Relaxed structures from a DFT study of the As vacancy at the coherent twin boundary on (111) in GaAs (F-43m); a rotation twin

They can include metastable forms, forms that only their symmetry keeps from distorting, and reference structures, such as a clean host or a free molecule. Many lattices were held, and may come from another functional. Learned potentials proposed many of the starting structures, and made any amorphous part.

A periodic cell with the fault and a point defect at one site (119 As and 120 Ga atoms, charge +1), relaxed in r2SCAN:
239
Lattice="12.0318 -6.9465 0 0 13.8931 0 0 0 32.7749" pbc="T T T"
As 12.028 -6.941 2.442
As 6.025 -3.471 2.448
As 10.021 -3.463 2.441
As 4.017 0.005 2.442
As 8.025 0.005 2.443
As 12.03 0.009 2.435
As 2.006 3.488 2.431
As 6.022 3.484 2.439
As 10.019 3.476 2.447
As 4.014 6.955 2.435
As 8.019 6.952 2.443
As 2.006 10.421 2.448
Ga 2.006 -1.15 3.235
Ga 0.001 2.328 3.227
Ga 4.012 2.328 3.225
Ga 2.006 5.807 3.244
Ga 8.029 -4.632 3.272
Ga 6.025 -1.155 3.256
Ga 10.032 -1.148 3.262
Ga 8.015 2.315 3.271
Ga 12.026 2.321 3.256
Ga 6.013 5.798 3.261
Ga 10.021 5.792 3.255
Ga 4.019 9.267 3.257
As 8.039 -4.632 5.733
As 11.99 -4.588 5.714
As 6.031 -1.154 5.715
As 10.032 -1.15 5.719
As 8.004 2.314 5.732
As 12.026 2.315 5.715
As 4.055 2.359 5.711
As 2.006 5.815 5.697
As 6.01 5.798 5.718
As 10.011 5.793 5.714
As 4.016 9.262 5.715
As 2.006 12.716 5.734
Ga 2.007 1.198 6.173
Ga 4.04 -2.32 6.523
Ga 8.035 -2.314 6.549
Ga 10.015 1.162 6.548
Ga 8.007 4.632 6.548
Ga 12.003 4.627 6.522
Ga 2.005 8.12 6.543
Ga 6.028 8.11 6.548
Ga 6.015 1.138 6.59
Ga 0.02 4.682 6.564
Ga 3.992 4.681 6.564
Ga 10.029 8.085 6.59
As 10.239 -5.737 9.042
As 4.059 -2.315 8.995
As 8.019 -2.307 9.013
As 9.97 1.143 9.014
As 5.803 1.211 9.041
As 0.042 4.611 9.018
As 3.969 4.612 9.018
As 8.022 4.64 9.012
As 11.982 4.63 8.994
As 2.005 8.137 9.01
As 6.072 8.095 9.013
Ga 8.123 -4.63 9.832
Ga 10.041 -1.186 9.838
Ga 6.03 -1.098 9.847
Ga 0.473 2.266 9.778
Ga 3.536 2.268 9.779
Ga 7.919 2.316 9.829
Ga 11.996 2.29 9.843
Ga 2.005 5.83 9.826
Ga 6.002 5.764 9.837
Ga 10.01 5.847 9.847
Ga 4.046 9.239 9.844
Ga 2.004 12.36 9.973
As 0.047 2.313 12.239
As 3.962 2.313 12.239
As 8.038 -4.639 12.278
As 6.02 -1.161 12.29
As 10.033 -1.163 12.283
As 2.004 -1.149 12.337
As 8.002 2.308 12.276
As 12.019 2.308 12.288
As 2.003 5.779 12.284
As 6.006 5.786 12.282
As 10.02 5.786 12.29
As 4.02 9.255 12.289
Ga 12.004 -6.92 13.108
Ga 6.028 -3.478 13.102
Ga 10.051 -3.485 13.072
Ga 4.034 0.026 13.107
Ga 8.025 -0.004 13.107
Ga 2.004 3.465 13.148
Ga 5.989 3.463 13.071
Ga 10.01 3.468 13.101
Ga 0.006 6.934 13.11
Ga 4 6.934 13.11
Ga 8.014 6.942 13.108
Ga 2.003 10.385 13.117
As 10.04 -3.484 15.534
As 6 3.463 15.534
As 0.001 -0.001 15.557
As 4.007 0 15.557
As 8.022 -0.004 15.556
As 12.028 -0.005 15.561
As 2.004 3.479 15.586
As 10.017 3.468 15.552
As 4.01 6.944 15.561
As 8.016 6.943 15.557
As 2.004 10.414 15.564
As 6.022 10.415 15.553
Ga 4.015 -2.318 16.372
Ga 8.032 -2.324 16.364
Ga 12.025 -2.318 16.387
Ga 2.003 1.159 16.383
Ga 6.015 1.155 16.374
Ga 10.024 1.155 16.379
Ga 4.014 4.63 16.387
Ga 8.007 4.623 16.364
Ga 12.023 4.628 16.372
Ga 2.002 8.094 16.381
Ga 6.013 8.101 16.38
Ga 10.024 8.101 16.374
As 8.025 -2.32 18.821
As 12.027 -2.316 18.837
As 2.004 1.155 18.834
As 6.015 1.156 18.827
As 10.024 1.156 18.831
As 4.013 4.63 18.836
As 8.016 4.627 18.82
As 12.03 4.627 18.825
As 2.005 8.102 18.832
As 6.015 8.102 18.832
As 10.025 8.102 18.827
As 4.011 11.575 18.825
Ga 12.029 -4.634 19.65
Ga 6.018 -1.162 19.642
Ga 4.01 2.313 19.65
Ga 8.018 2.314 19.648
Ga 12.029 2.312 19.648
Ga 10.023 5.785 19.641
Ga 4.01 9.261 19.648
Ga 8.021 9.26 19.647
Ga 2.004 12.731 19.646
Ga 10.023 -1.159 19.652
Ga 2.004 5.786 19.65
Ga 6.017 5.787 19.652
As 8.021 -4.632 22.1
As 6.016 -1.159 22.096
As 10.024 -1.157 22.103
As -0.001 2.314 22.102
As 4.011 2.314 22.102
As 8.02 2.315 22.101
As 2.005 5.789 22.103
As 6.017 5.789 22.104
As 10.025 5.787 22.096
As -0.001 9.262 22.101
As 4.011 9.262 22.101
As 2.004 12.733 22.099
Ga 6.016 -3.474 22.924
Ga 10.025 -3.474 22.924
Ga 4.01 -0.003 22.922
Ga 8.018 0 22.925
Ga 12.03 -0.001 22.924
Ga 2.005 3.472 22.924
Ga 6.015 3.473 22.925
Ga 10.025 3.473 22.923
Ga 4.011 6.946 22.924
Ga 8.023 6.946 22.924
Ga 12.03 6.944 22.922
Ga 2.004 10.419 22.924
As 6.017 -3.473 25.393
As 10.028 -3.472 25.393
As 0.001 0 25.392
As 4.011 -0.001 25.392
As 8.021 0.001 25.394
As 2.007 3.474 25.393
As 6.017 3.474 25.394
As 10.027 3.474 25.393
As 0.001 6.947 25.393
As 4.012 6.948 25.394
As 8.023 6.947 25.394
As 2.006 10.42 25.393
Ga 8.023 -4.63 26.211
Ga 2.006 -1.158 26.211
Ga 6.016 -1.157 26.212
Ga 10.027 -1.156 26.21
Ga 0.002 2.316 26.21
Ga 4.012 2.315 26.21
Ga 8.022 2.317 26.211
Ga 2.007 5.791 26.211
Ga 6.018 5.79 26.21
Ga 10.029 5.79 26.211
Ga 0.001 9.263 26.21
Ga 4.012 9.263 26.211
As 8.023 -4.629 28.667
As 2.007 -1.158 28.668
As 6.018 -1.157 28.668
As 10.028 -1.155 28.667
As 0.002 2.317 28.666
As 4.013 2.317 28.666
As 8.022 2.318 28.667
As 2.007 5.792 28.667
As 6.018 5.791 28.666
As 10.028 5.791 28.668
As 0.001 9.265 28.667
As 4.013 9.264 28.667
Ga 10.029 -5.786 29.481
Ga 4.013 -2.315 29.483
Ga 8.024 -2.314 29.482
Ga 2.008 1.158 29.479
Ga 6.018 1.159 29.481
Ga 10.028 1.161 29.48
Ga 0.001 4.633 29.478
Ga 4.013 4.633 29.478
Ga 8.023 4.633 29.481
Ga 2.007 8.108 29.481
Ga 6.019 8.107 29.48
Ga 0.001 11.579 29.483
As 10.028 -5.786 31.942
As 4.015 -2.314 31.944
As 8.023 -2.312 31.943
As 2.008 1.161 31.94
As 6.018 1.161 31.941
As 10.026 1.162 31.939
As 0 4.636 31.938
As 4.013 4.636 31.937
As 8.023 4.635 31.942
As 2.007 8.11 31.942
As 6.019 8.109 31.94
As -0.001 11.58 31.945
Ga 2.007 3.479 32.744
Ga 6.022 -3.471 32.76
Ga 10.03 -3.47 32.752
Ga 0.002 0.003 32.751
Ga 4.013 0.003 32.751
Ga 8.024 0.004 32.757
Ga 6.017 3.477 32.75
Ga 10.025 3.475 32.759
Ga 0 6.952 32.75
Ga 4.014 6.953 32.751
Ga 8.022 6.951 32.757
Ga 2.007 10.426 32.757

A periodic cell with the fault and a point defect at one site (119 As and 120 Ga atoms, charge +1), relaxed in r2SCAN:
239
Lattice="12.0318 -6.9465 0 0 13.8931 0 0 0 32.7749" pbc="T T T"
As 4.011 -0.063 2.435
As 8.028 -0.008 2.443
As 12.03 -0.005 2.447
As 1.971 3.485 2.441
As 6.051 3.484 2.44
As 8.025 6.942 2.448
As 12.027 6.939 2.443
As 4.011 6.963 2.418
As 2 10.413 2.448
As 6.023 10.414 2.449
As 10.042 -3.488 2.459
As 10.012 3.459 2.459
Ga 4.011 2.294 2.885
Ga 2.025 5.813 3.24
Ga 5.998 5.813 3.24
Ga 12.029 -4.66 3.312
Ga 8.029 -4.634 3.274
Ga 6.045 -1.173 3.285
Ga 10.028 -1.171 3.268
Ga 8.026 2.287 3.312
Ga 12.025 2.312 3.274
Ga 10.027 5.776 3.268
Ga 4.012 9.27 3.263
Ga 1.978 12.719 3.285
As 8.077 -4.617 5.726
As 10.029 -1.163 5.717
As 2.045 -1.128 5.725
As 5.978 -1.127 5.726
As 11.978 2.326 5.725
As 1.969 5.785 5.699
As 6.055 5.787 5.699
As 10.027 5.783 5.717
As 4.012 9.227 5.712
As 0.21 2.265 5.75
As 7.813 2.265 5.75
Ga 10.129 -5.788 6.546
Ga 12.023 -2.366 6.549
Ga 2.47 1.212 6.508
Ga 5.553 1.213 6.509
Ga 9.926 1.158 6.546
Ga 8.033 4.581 6.548
Ga 4.012 11.538 6.515
Ga 8.009 -2.283 6.551
Ga 1.973 8.124 6.554
Ga 6.05 8.125 6.553
Ga 0.015 11.608 6.551
Ga 4.013 4.971 6.692
As 10.046 -5.781 9.006
As 8.012 -2.302 9.011
As 12.023 -2.312 9.009
As 2.043 1.163 8.973
As 5.979 1.163 8.974
As 10.008 1.165 9.006
As 8.031 4.635 9.009
As 1.998 8.108 9.014
As 6.025 8.109 9.013
As 0.011 11.591 9.01
As 4.011 11.562 8.988
As 4.011 4.619 9.072
Ga 8.034 -4.62 9.826
Ga 2.028 -1.152 9.819
Ga 5.994 -1.152 9.82
Ga 10.016 -1.149 9.833
Ga 0.025 2.318 9.815
Ga 7.996 2.318 9.814
Ga 12.02 2.326 9.827
Ga 1.979 5.799 9.846
Ga 6.043 5.799 9.845
Ga 10.038 5.797 9.833
Ga 4.011 9.261 9.834
Ga 4.011 2.262 9.899
As 8.026 -4.626 12.277
As 2.011 -1.151 12.273
As 6.01 -1.152 12.274
As 10.026 -1.154 12.282
As 0.011 2.313 12.271
As 4.01 2.329 12.329
As 8.01 2.313 12.27
As 12.028 2.321 12.277
As 2.002 5.793 12.292
As 6.019 5.793 12.292
As 10.028 5.792 12.281
As 4.011 9.264 12.282
Ga 6.017 -3.468 13.096
Ga 10.034 -3.473 13.093
Ga 0.004 0 13.099
Ga 4.01 -0.001 13.113
Ga 8.016 0 13.098
Ga 12.026 0.008 13.104
Ga 1.995 3.479 13.118
Ga 6.025 3.479 13.118
Ga 10.019 3.474 13.093
Ga 4.011 6.951 13.105
Ga 8.027 6.954 13.103
Ga 2.004 10.426 13.095
As 10.029 -3.472 15.549
As 10.023 3.474 15.548
As 2.004 10.422 15.55
As 6.016 -3.471 15.55
As 0.001 0.001 15.552
As 4.01 0.001 15.563
As 8.019 0.001 15.551
As 12.03 0.003 15.556
As 2.001 3.477 15.567
As 6.019 3.477 15.566
As 4.01 6.948 15.557
As 8.022 6.95 15.556
Ga 10.028 -5.786 16.372
Ga 8.022 -2.315 16.369
Ga 12.027 -2.312 16.378
Ga 2.003 1.158 16.377
Ga 6.016 1.158 16.377
Ga 10.023 1.16 16.372
Ga 4.01 4.633 16.378
Ga 8.024 4.635 16.378
Ga 12.029 4.631 16.369
Ga 2.004 8.107 16.373
Ga 6.016 8.107 16.373
Ga 4.01 11.576 16.374
As 10.026 -5.788 18.827
As 8.021 -2.316 18.824
As 12.029 -2.314 18.831
As 2.004 1.158 18.831
As 6.016 1.157 18.83
As 10.025 1.159 18.827
As 4.01 4.632 18.831
As 8.022 4.633 18.831
As 12.03 4.631 18.824
As 2.004 8.105 18.827
As 6.015 8.105 18.827
As 4.009 11.577 18.829
Ga 8.02 -4.631 19.644
Ga 12.03 -4.631 19.646
Ga 6.015 -1.159 19.644
Ga 10.023 -1.157 19.645
Ga 4.01 2.315 19.646
Ga 8.02 2.316 19.646
Ga 12.03 2.316 19.643
Ga 2.003 5.79 19.646
Ga 6.015 5.789 19.646
Ga 10.027 5.79 19.646
Ga 4.01 9.261 19.646
Ga 2.003 12.734 19.644
As 8.02 -4.632 22.099
As 6.015 -1.16 22.099
As 10.025 -1.158 22.1
As -0.001 2.315 22.101
As 4.01 2.313 22.101
As 8.02 2.314 22.101
As 12.03 2.314 22.099
As 2.004 5.788 22.1
As 6.016 5.788 22.101
As 10.027 5.788 22.1
As 4.01 9.26 22.1
As 2.004 12.734 22.099
Ga 10.025 -3.474 22.921
Ga 4.009 -0.003 22.921
Ga 8.019 -0.002 22.922
Ga 12.03 -0.001 22.921
Ga 2.004 3.472 22.921
Ga 6.015 3.472 22.921
Ga 10.025 3.472 22.92
Ga 4.009 6.945 22.922
Ga 8.021 6.945 22.921
Ga 2.004 10.418 22.921
Ga 6.015 10.418 22.921
Ga -0.001 13.892 22.923
As 10.026 -3.475 25.392
As 4.01 -0.005 25.393
As 8.021 -0.002 25.394
As 12.03 -0.001 25.392
As 2.005 3.471 25.392
As 6.016 3.471 25.392
As 10.026 3.472 25.392
As 4.01 6.944 25.393
As 8.022 6.945 25.392
As 2.005 10.417 25.392
As 6.016 10.417 25.392
As 0 13.891 25.394
Ga 8.022 -4.633 26.208
Ga 6.017 -1.162 26.21
Ga 10.027 -1.16 26.21
Ga 0 2.314 26.208
Ga 4.011 2.312 26.205
Ga 8.022 2.314 26.208
Ga 2.004 5.787 26.206
Ga 6.017 5.787 26.207
Ga 10.027 5.786 26.21
Ga -0.001 9.26 26.208
Ga 4.011 9.26 26.208
Ga 2.005 12.731 26.21
As 12.03 -4.635 28.666
As 6.018 -1.165 28.669
As 10.026 -1.161 28.669
As 4.011 2.309 28.663
As 8.023 2.311 28.666
As 12.03 2.313 28.666
As 2.004 5.786 28.665
As 6.018 5.786 28.665
As 10.027 5.785 28.669
As 4.011 9.257 28.666
As 8.023 9.259 28.666
As 2.003 12.728 28.669
Ga 8.025 -2.322 29.486
Ga 2.004 1.153 29.472
Ga 6.018 1.152 29.472
Ga 10.028 1.154 29.482
Ga 0.001 4.627 29.478
Ga 4.011 4.627 29.467
Ga 8.021 4.626 29.478
Ga 12.029 4.625 29.486
Ga 2.003 8.102 29.477
Ga 6.019 8.103 29.477
Ga 10.026 8.1 29.482
Ga 4.011 11.573 29.478
As 8.029 -2.325 31.949
As 12.027 -2.317 31.943
As 2 1.148 31.936
As 6.022 1.148 31.936
As 10.028 1.151 31.943
As 4.011 4.63 31.93
As 8.028 4.63 31.943
As 12.025 4.622 31.949
As 2.002 8.103 31.937
As 6.02 8.104 31.937
As 10.027 8.098 31.943
As 4.011 11.561 31.942
Ga 4.012 -0.01 32.723
Ga 2.006 3.468 32.724
Ga 6.017 3.468 32.723
Ga 4.012 6.95 32.735
Ga 6.023 -3.477 32.764
Ga 10.033 -3.486 32.771
Ga 8.029 -0.01 32.76
Ga 10.022 3.46 32.772
Ga 0.003 6.945 32.762
Ga 8.02 6.946 32.762
Ga 12.027 6.937 32.761
Ga 2 10.415 32.763

A periodic cell with the fault and a point defect at one site (119 As and 120 Ga atoms, charge +1), relaxed in r2SCAN:
239
Lattice="12.0318 -6.9465 0 0 13.8931 0 0 0 32.7749" pbc="T T T"
As 10.011 -3.465 2.446
As 3.991 0.011 2.446
As 8.001 0.01 2.449
As 12.016 0.009 2.446
As 1.986 3.484 2.445
As 5.996 3.484 2.446
As 3.992 6.958 2.444
As 7.997 6.957 2.447
As 12.012 6.956 2.444
As 1.984 10.435 2.447
As 5.996 -3.448 2.454
As 9.994 3.477 2.453
Ga 7.999 -4.616 3.254
Ga 12.016 -4.623 3.265
Ga 1.985 -1.141 3.267
Ga 5.995 -1.129 3.284
Ga 10.009 -1.147 3.258
Ga 3.991 2.327 3.254
Ga 7.986 2.318 3.284
Ga 12.008 2.327 3.254
Ga 1.991 5.798 3.265
Ga 5.991 5.797 3.267
Ga 10.005 5.798 3.252
Ga 3.992 9.276 3.253
As 7.99 -4.611 5.711
As 12.01 -4.618 5.726
As 1.983 -1.133 5.731
As 10.001 -1.144 5.715
As 3.978 2.334 5.716
As 11.998 2.331 5.711
As 1.984 5.8 5.727
As 5.983 5.795 5.731
As 10 5.801 5.708
As 3.986 9.278 5.708
As 5.987 -1.11 5.756
As 7.965 2.316 5.756
Ga 3.99 -2.302 6.532
Ga 7.992 -2.294 6.535
Ga 12.004 -2.299 6.54
Ga 9.993 1.172 6.535
Ga 7.999 4.643 6.533
Ga 12.007 4.648 6.528
Ga 1.977 8.125 6.519
Ga 5.989 8.117 6.528
Ga 9.995 8.118 6.519
Ga 1.992 1.187 6.562
Ga 5.937 1.204 6.643
Ga 3.979 4.628 6.563
As 3.993 -2.304 9.006
As 7.989 -2.283 9.008
As 12.02 -2.308 9.01
As 9.981 1.169 9.008
As 8.002 4.64 9.006
As 12.004 4.654 9.002
As 1.967 8.146 8.987
As 5.981 8.116 9.002
As 9.972 8.118 8.986
As 1.99 1.199 9.053
As 3.968 4.624 9.054
As 5.834 1.263 9.174
Ga 11.973 -4.645 9.806
Ga 10.015 -1.152 9.809
Ga 1.99 -1.135 9.786
Ga 5.98 -1.104 9.797
Ga 7.956 2.319 9.798
Ga 11.992 2.338 9.81
Ga 1.987 5.846 9.806
Ga 5.988 5.789 9.787
Ga 10.001 5.809 9.815
Ga 3.98 9.274 9.815
Ga 7.981 9.284 9.809
Ga 3.787 2.444 10.258
As 0.058 2.318 12.248
As 2.032 5.736 12.248
As 8.057 -4.627 12.266
As 6.061 -1.176 12.262
As 10.036 -1.164 12.267
As 8.06 2.286 12.262
As 6.012 5.836 12.255
As 10.038 5.784 12.272
As 0.015 9.228 12.266
As 4.021 9.253 12.273
As 1.96 12.715 12.254
Ga 2.32 3.29 12.705
Ga 12.019 -6.917 13.106
Ga 10.081 -3.474 13.094
Ga 8.05 -0.017 13.139
Ga 10.075 3.474 13.112
Ga 0.028 6.898 13.094
Ga 3.979 6.941 13.106
Ga 8.056 6.96 13.108
Ga 2.012 10.382 13.108
Ga 6.038 10.377 13.112
Ga 4.007 -0.39 13.227
Ga 6.354 3.67 13.228
As 2.104 3.417 15.31
As 10.068 -3.493 15.539
As 0.038 6.921 15.54
As 6.048 -3.492 15.558
As 0.02 -0.009 15.552
As 4.03 -0.001 15.594
As 8.068 -0.026 15.573
As 6.028 3.458 15.595
As 10.059 3.456 15.559
As 4.029 6.935 15.553
As 8.042 6.939 15.557
As 2.023 10.406 15.557
Ga 2.006 1.195 16.344
Ga 0.096 4.576 16.272
Ga 3.979 4.612 16.344
Ga 10.052 -5.799 16.38
Ga 8.063 -2.347 16.383
Ga 6.075 1.124 16.383
Ga 10.074 1.138 16.383
Ga 8.073 4.631 16.391
Ga 2.027 8.087 16.379
Ga 6.033 8.084 16.384
Ga 4.036 11.532 16.389
Ga 0.026 11.574 16.383
As 10.046 -5.798 18.828
As 4.032 -2.325 18.834
As 8.049 -2.333 18.828
As 6.033 1.148 18.829
As 10.055 1.142 18.828
As 2.026 1.157 18.801
As 0.052 4.601 18.754
As 4.021 4.614 18.801
As 8.04 4.618 18.836
As 2.023 8.092 18.828
As 6.034 8.093 18.831
As 0.019 11.568 18.831
Ga 2.022 -1.157 19.637
Ga 6.044 -1.171 19.648
Ga 10.075 -1.186 19.614
Ga 0.024 2.31 19.637
Ga 4.022 2.309 19.643
Ga 8.045 2.298 19.649
Ga 2.021 5.771 19.637
Ga 6.024 5.774 19.638
Ga 10.048 5.783 19.652
Ga 4.026 9.247 19.652
Ga 8.04 9.247 19.654
Ga 0.023 9.252 19.653
As 8.034 -4.639 22.101
As 2.019 -1.16 22.09
As 6.031 -1.166 22.097
As 10.052 -1.173 22.074
As 0.015 2.31 22.089
As 4.023 2.309 22.093
As 8.035 2.306 22.097
As 2.017 5.778 22.089
As 6.024 5.778 22.09
As 10.038 5.782 22.101
As 0.013 9.255 22.101
As 4.022 9.256 22.1
Ga 6.028 -3.481 22.926
Ga 10.042 -3.481 22.921
Ga 0.012 -0.004 22.921
Ga 4.023 -0.005 22.923
Ga 8.043 -0.014 22.912
Ga 2.016 3.466 22.923
Ga 6.026 3.465 22.923
Ga 10.038 3.466 22.926
Ga 0.013 6.937 22.921
Ga 4.019 6.937 22.921
Ga 8.028 6.938 22.923
Ga 2.016 10.417 22.923
As 6.021 -3.476 25.391
As 10.033 -3.476 25.388
As 0.005 -0.002 25.388
As 4.016 -0.003 25.39
As 8.031 -0.006 25.382
As 2.011 3.47 25.39
As 6.021 3.47 25.39
As 10.031 3.47 25.391
As 0.005 6.943 25.388
As 4.014 6.943 25.388
As 8.024 6.943 25.39
As 2.01 10.419 25.39
Ga 8.026 -4.633 26.212
Ga 2.009 -1.159 26.213
Ga 6.023 -1.159 26.21
Ga 10.033 -1.161 26.212
Ga 0.005 2.313 26.212
Ga 4.015 2.313 26.212
Ga 8.026 2.31 26.21
Ga 2.009 5.787 26.212
Ga 6.019 5.786 26.213
Ga 10.031 5.787 26.212
Ga 0.005 9.259 26.212
Ga 4.014 9.26 26.212
As 8.019 -4.629 28.666
As 12.029 -4.63 28.667
As 6.014 -1.156 28.665
As 10.023 -1.157 28.667
As 4.007 2.317 28.666
As 8.018 2.315 28.665
As 12.028 2.316 28.666
As 2.003 5.79 28.667
As 6.012 5.792 28.668
As 10.023 5.79 28.666
As 4.007 9.263 28.666
As 2.001 12.736 28.668
Ga 10.023 -5.787 29.486
Ga 4.007 -2.313 29.483
Ga 8.018 -2.313 29.486
Ga 12.028 -2.314 29.484
Ga 2.002 1.16 29.485
Ga 6.012 1.16 29.485
Ga 10.023 1.159 29.486
Ga 4.007 4.633 29.485
Ga 8.017 4.632 29.483
Ga 12.026 4.632 29.487
Ga 2.001 8.107 29.486
Ga 6.012 8.109 29.487
As 3.999 -2.309 31.942
As 8.012 -2.309 31.945
As 12.022 -2.31 31.942
As 1.995 1.163 31.943
As 6.005 1.163 31.943
As 10.016 1.161 31.945
As 4.001 4.636 31.943
As 8.009 4.637 31.941
As 12.016 4.634 31.947
As 1.995 8.111 31.944
As 6.005 8.115 31.946
As 10.015 8.109 31.944
Ga 12.021 -6.941 32.76
Ga 6.005 -3.459 32.766
Ga 10.017 -3.468 32.761
Ga 4 0.006 32.76
Ga 8.009 0.007 32.762
Ga 12.023 0.005 32.761
Ga 1.994 3.48 32.76
Ga 6.006 3.479 32.76
Ga 10.008 3.476 32.766
Ga 4 6.953 32.759
Ga 8.007 6.953 32.761
Ga 1.992 10.429 32.762
